Relaxed structures from a DFT study of CH2C(O)CHC(CH)O adsorbed on Ru(0001)

They can include metastable forms and reference structures, such as a clean host or a free molecule. Learned potentials proposed many of the starting structures, and made any amorphous part.

A slab (C5H4O2Ru64), relaxed in rev-vdW-DF2 with the first 32 atoms held:
75
Lattice="10.8425 0 0 -5.4212 9.3898 0 0 0 22.5" pbc="T T F"
Ru 0 1.565 6
Ru 2.711 1.565 6
Ru 5.421 1.565 6
Ru 8.132 1.565 6
Ru -1.355 3.912 6
Ru 1.355 3.912 6
Ru 4.066 3.912 6
Ru 6.777 3.912 6
Ru -2.711 6.26 6
Ru 0 6.26 6
Ru 2.711 6.26 6
Ru 5.421 6.26 6
Ru -4.066 8.607 6
Ru -1.355 8.607 6
Ru 1.355 8.607 6
Ru 4.066 8.607 6
Ru 1.355 0.783 8.138
Ru 4.066 0.783 8.138
Ru 6.777 0.783 8.138
Ru 9.487 0.783 8.138
Ru 0 3.13 8.138
Ru 2.711 3.13 8.138
Ru 5.421 3.13 8.138
Ru 8.132 3.13 8.138
Ru -1.355 5.477 8.138
Ru 1.355 5.477 8.138
Ru 4.066 5.477 8.138
Ru 6.777 5.477 8.138
Ru -2.711 7.825 8.138
Ru 0 7.825 8.138
Ru 2.711 7.825 8.138
Ru 5.421 7.825 8.138
Ru 8.127 1.572 10.245
Ru 4.07 8.613 10.242
Ru 0.013 1.564 10.272
Ru 2.72 1.561 10.271
Ru 5.419 1.561 10.276
Ru -1.343 3.906 10.27
Ru 1.367 3.906 10.269
Ru 4.066 3.907 10.274
Ru 6.779 3.911 10.267
Ru -2.714 6.258 10.256
Ru 0.008 6.252 10.268
Ru 2.727 6.269 10.29
Ru 5.426 6.255 10.267
Ru -4.067 8.608 10.283
Ru -1.347 8.606 10.266
Ru 1.369 8.597 10.285
Ru 4.094 0.792 12.324
Ru 6.749 0.79 12.318
Ru 9.455 0.874 12.346
Ru 0.002 3.139 12.331
Ru 2.716 3.139 12.332
Ru 5.416 3.109 12.321
Ru 8.147 3.085 12.308
Ru 4.039 5.422 12.332
Ru 6.809 5.444 12.345
Ru -1.325 5.458 12.313
Ru 1.374 5.474 12.333
Ru -2.632 7.816 12.349
Ru 0.042 7.826 12.317
Ru 1.358 0.786 12.389
Ru 2.7 7.808 12.369
Ru 5.424 7.772 12.457
C 4.193 8.955 13.859
O 1.01 0.408 14.405
O 7.286 5.53 14.373
C 5.565 8.806 14.39
C -3.597 6.848 14.497
C -2.393 7.621 14.538
H 3.387 8.445 14.45
C 5.903 7.417 14.59
H -1.498 7.046 14.803
H 5.139 6.74 14.983
H -2.461 8.616 14.985

A slab (C5H4O2Ru64), relaxed in rev-vdW-DF2 with the first 32 atoms held:
75
Lattice="10.8425 0 0 -5.4212 9.3898 0 0 0 22.5" pbc="T T F"
Ru 0 1.565 6
Ru 2.711 1.565 6
Ru 5.421 1.565 6
Ru 8.132 1.565 6
Ru -1.355 3.912 6
Ru 1.355 3.912 6
Ru 4.066 3.912 6
Ru 6.777 3.912 6
Ru -2.711 6.26 6
Ru 0 6.26 6
Ru 2.711 6.26 6
Ru 5.421 6.26 6
Ru -4.066 8.607 6
Ru -1.355 8.607 6
Ru 1.355 8.607 6
Ru 4.066 8.607 6
Ru 1.355 0.783 8.138
Ru 4.066 0.783 8.138
Ru 6.777 0.783 8.138
Ru 9.487 0.783 8.138
Ru 0 3.13 8.138
Ru 2.711 3.13 8.138
Ru 5.421 3.13 8.138
Ru 8.132 3.13 8.138
Ru -1.355 5.477 8.138
Ru 1.355 5.477 8.138
Ru 4.066 5.477 8.138
Ru 6.777 5.477 8.138
Ru -2.711 7.825 8.138
Ru 0 7.825 8.138
Ru 2.711 7.825 8.138
Ru 5.421 7.825 8.138
Ru 1.363 3.895 10.235
Ru 4.062 8.617 10.24
Ru 0.001 1.564 10.267
Ru 2.715 1.555 10.297
Ru 5.427 1.561 10.28
Ru 8.132 1.554 10.27
Ru -1.342 3.907 10.263
Ru 4.067 3.901 10.273
Ru 6.788 3.913 10.272
Ru 5.415 6.244 10.265
Ru -2.707 6.259 10.269
Ru 0.014 6.252 10.27
Ru 2.712 6.254 10.261
Ru -4.046 8.61 10.258
Ru -1.344 8.607 10.295
Ru 1.372 8.598 10.274
Ru 4.087 0.793 12.335
Ru 6.755 0.819 12.33
Ru 9.54 0.826 12.346
Ru 2.708 3.124 12.326
Ru 5.443 3.117 12.323
Ru 8.135 3.133 12.322
Ru 0.02 3.199 12.315
Ru 6.798 5.444 12.319
Ru -1.377 5.467 12.327
Ru -2.675 7.834 12.325
Ru 0.005 7.834 12.347
Ru 5.508 7.794 12.321
Ru 1.318 0.812 12.367
Ru 4.077 5.449 12.355
Ru 1.301 5.478 12.391
Ru 2.714 7.865 12.487
C 1.641 6.698 13.988
O -0.243 0.487 14.182
O 3.856 5.752 14.368
C 3.054 6.804 14.394
C 4.967 8.543 14.374
C 6.081 7.666 14.489
C 3.55 8.159 14.531
H 0.891 7.191 14.639
H -3.797 8.138 14.721
H 5.907 6.676 14.914
H 2.91 8.907 15.01

A slab (C5H4O2Ru64), relaxed in rev-vdW-DF2 with the first 32 atoms held:
75
Lattice="10.8425 0 0 -5.4212 9.3898 0 0 0 22.5" pbc="T T F"
Ru 0 1.565 6
Ru 2.711 1.565 6
Ru 5.421 1.565 6
Ru 8.132 1.565 6
Ru -1.355 3.912 6
Ru 1.355 3.912 6
Ru 4.066 3.912 6
Ru 6.777 3.912 6
Ru -2.711 6.26 6
Ru 0 6.26 6
Ru 2.711 6.26 6
Ru 5.421 6.26 6
Ru -4.066 8.607 6
Ru -1.355 8.607 6
Ru 1.355 8.607 6
Ru 4.066 8.607 6
Ru 1.355 0.783 8.138
Ru 4.066 0.783 8.138
Ru 6.777 0.783 8.138
Ru 9.487 0.783 8.138
Ru 0 3.13 8.138
Ru 2.711 3.13 8.138
Ru 5.421 3.13 8.138
Ru 8.132 3.13 8.138
Ru -1.355 5.477 8.138
Ru 1.355 5.477 8.138
Ru 4.066 5.477 8.138
Ru 6.777 5.477 8.138
Ru -2.711 7.825 8.138
Ru 0 7.825 8.138
Ru 2.711 7.825 8.138
Ru 5.421 7.825 8.138
Ru 0.019 1.567 10.235
Ru 2.701 6.258 10.24
Ru 2.721 1.566 10.297
Ru 5.427 1.555 10.295
Ru 8.145 1.557 10.27
Ru -1.345 3.904 10.263
Ru 1.356 3.912 10.267
Ru 4.074 3.894 10.258
Ru 6.779 3.91 10.269
Ru -2.705 6.25 10.272
Ru 0.009 6.265 10.27
Ru 5.431 6.273 10.265
Ru -4.056 8.612 10.273
Ru -1.349 8.605 10.28
Ru 1.372 8.598 10.273
Ru 4.072 8.61 10.261
Ru 1.358 0.788 12.326
Ru 4.067 0.759 12.335
Ru 6.771 0.773 12.347
Ru -0.05 3.079 12.315
Ru 5.431 3.095 12.324
Ru 8.13 3.154 12.327
Ru 1.344 5.411 12.346
Ru 4.135 5.418 12.322
Ru -1.357 5.473 12.322
Ru 6.816 5.476 12.319
Ru -2.689 7.812 12.323
Ru -0.042 7.826 12.33
Ru 9.459 0.829 12.39
Ru 2.666 3.147 12.367
Ru 5.451 7.83 12.356
Ru 2.677 7.803 12.487
C 3.149 9.319 13.988
O 2.162 4.666 14.183
C 3.212 5.514 14.374
O 5.074 7.87 14.369
C 3.763 8.041 14.395
C 4.528 4.987 14.49
C 2.835 6.934 14.53
H 7.77 0.333 14.64
H 4.598 3.917 14.724
H 5.299 5.629 14.918
H 1.867 7.113 15.008

A slab (C5H4O2Ru64), relaxed in rev-vdW-DF2 with the first 32 atoms held:
75
Lattice="10.8425 0 0 -5.4212 9.3898 0 0 0 22.5" pbc="T T F"
Ru 0 1.565 6
Ru 2.711 1.565 6
Ru 5.421 1.565 6
Ru 8.132 1.565 6
Ru -1.355 3.912 6
Ru 1.355 3.912 6
Ru 4.066 3.912 6
Ru 6.777 3.912 6
Ru -2.711 6.26 6
Ru 0 6.26 6
Ru 2.711 6.26 6
Ru 5.421 6.26 6
Ru -4.066 8.607 6
Ru -1.355 8.607 6
Ru 1.355 8.607 6
Ru 4.066 8.607 6
Ru 1.355 0.783 8.138
Ru 4.066 0.783 8.138
Ru 6.777 0.783 8.138
Ru 9.487 0.783 8.138
Ru 0 3.13 8.138
Ru 2.711 3.13 8.138
Ru 5.421 3.13 8.138
Ru 8.132 3.13 8.138
Ru -1.355 5.477 8.138
Ru 1.355 5.477 8.138
Ru 4.066 5.477 8.138
Ru 6.777 5.477 8.138
Ru -2.711 7.825 8.138
Ru 0 7.825 8.138
Ru 2.711 7.825 8.138
Ru 5.421 7.825 8.138
Ru 0.012 6.255 10.244
Ru 1.37 8.607 10.247
Ru 0.006 1.562 10.279
Ru 2.72 1.554 10.289
Ru 5.422 1.554 10.284
Ru 8.136 1.563 10.274
Ru -1.346 3.892 10.254
Ru 1.356 3.906 10.27
Ru 4.069 3.909 10.268
Ru 6.784 3.902 10.277
Ru -2.713 6.258 10.26
Ru 2.72 6.259 10.265
Ru 5.427 6.254 10.276
Ru -4.059 8.608 10.262
Ru -1.353 8.593 10.253
Ru 4.072 8.604 10.28
Ru 9.477 0.749 12.329
Ru 1.354 0.779 12.329
Ru 6.798 0.796 12.331
Ru 2.74 3.114 12.324
Ru 5.417 3.13 12.333
Ru 8.102 3.111 12.324
Ru -1.365 5.487 12.321
Ru 4.09 5.482 12.324
Ru 6.753 5.473 12.326
Ru 2.704 7.842 12.321
Ru 5.446 7.822 12.325
Ru 4.067 0.771 12.361
Ru -0.007 3.127 12.377
Ru 1.39 5.494 12.361
Ru -2.721 7.799 12.396
Ru 0.002 7.83 12.35
C -1.341 8.128 13.94
O -0.116 3.449 14.391
C -0.003 4.771 14.437
C -1.227 5.58 14.448
C 1.323 5.349 14.524
H -1.362 9.106 14.487
H 2.078 4.644 14.888
H -2.059 5.049 14.933
C -1.137 7.033 14.935
H 1.389 6.336 14.991
O -0.914 7.257 16.117

A slab (C5H4O2Ru64), relaxed in rev-vdW-DF2 with the first 32 atoms held:
75
Lattice="10.8425 0 0 -5.4212 9.3898 0 0 0 22.5" pbc="T T F"
Ru 0 1.565 6
Ru 2.711 1.565 6
Ru 5.421 1.565 6
Ru 8.132 1.565 6
Ru -1.355 3.912 6
Ru 1.355 3.912 6
Ru 4.066 3.912 6
Ru 6.777 3.912 6
Ru -2.711 6.26 6
Ru 0 6.26 6
Ru 2.711 6.26 6
Ru 5.421 6.26 6
Ru -4.066 8.607 6
Ru -1.355 8.607 6
Ru 1.355 8.607 6
Ru 4.066 8.607 6
Ru 1.355 0.783 8.138
Ru 4.066 0.783 8.138
Ru 6.777 0.783 8.138
Ru 9.487 0.783 8.138
Ru 0 3.13 8.138
Ru 2.711 3.13 8.138
Ru 5.421 3.13 8.138
Ru 8.132 3.13 8.138
Ru -1.355 5.477 8.138
Ru 1.355 5.477 8.138
Ru 4.066 5.477 8.138
Ru 6.777 5.477 8.138
Ru -2.711 7.825 8.138
Ru 0 7.825 8.138
Ru 2.711 7.825 8.138
Ru 5.421 7.825 8.138
Ru 2.729 1.569 10.249
Ru 4.085 3.916 10.231
Ru -4.059 8.576 10.248
Ru -0.009 1.573 10.253
Ru 5.425 1.564 10.268
Ru 8.14 1.552 10.279
Ru -1.338 3.91 10.272
Ru 1.364 3.908 10.267
Ru 6.784 3.908 10.286
Ru 0.006 6.248 10.278
Ru -2.706 6.254 10.277
Ru 2.714 6.251 10.28
Ru 5.422 6.258 10.27
Ru -1.357 8.604 10.265
Ru 1.354 8.604 10.267
Ru 4.067 8.604 10.288
Ru 1.347 0.744 12.291
Ru 6.778 0.778 12.322
Ru 5.4 3.145 12.32
Ru 8.101 3.141 12.315
Ru -1.354 5.476 12.325
Ru 1.35 5.511 12.34
Ru 4.071 5.477 12.326
Ru 6.759 5.452 12.328
Ru 0.021 7.811 12.323
Ru 2.693 7.813 12.331
Ru 5.385 7.779 12.318
Ru 4.09 0.808 12.371
Ru 9.476 0.785 12.371
Ru 2.704 3.129 12.366
Ru -2.702 7.799 12.365
Ru -0.052 3.102 12.478
C 1.494 3.135 14.002
O -0.564 2.005 14.249
C 0.803 1.859 14.278
C 1.298 0.522 14.445
O -2.682 8.063 14.416
C -2.754 9.384 14.448
C 3.882 0.766 14.551
H 1.428 3.915 14.775
H -4.873 9.182 14.77
H 4.723 0.196 14.959
H 3.784 1.778 14.952
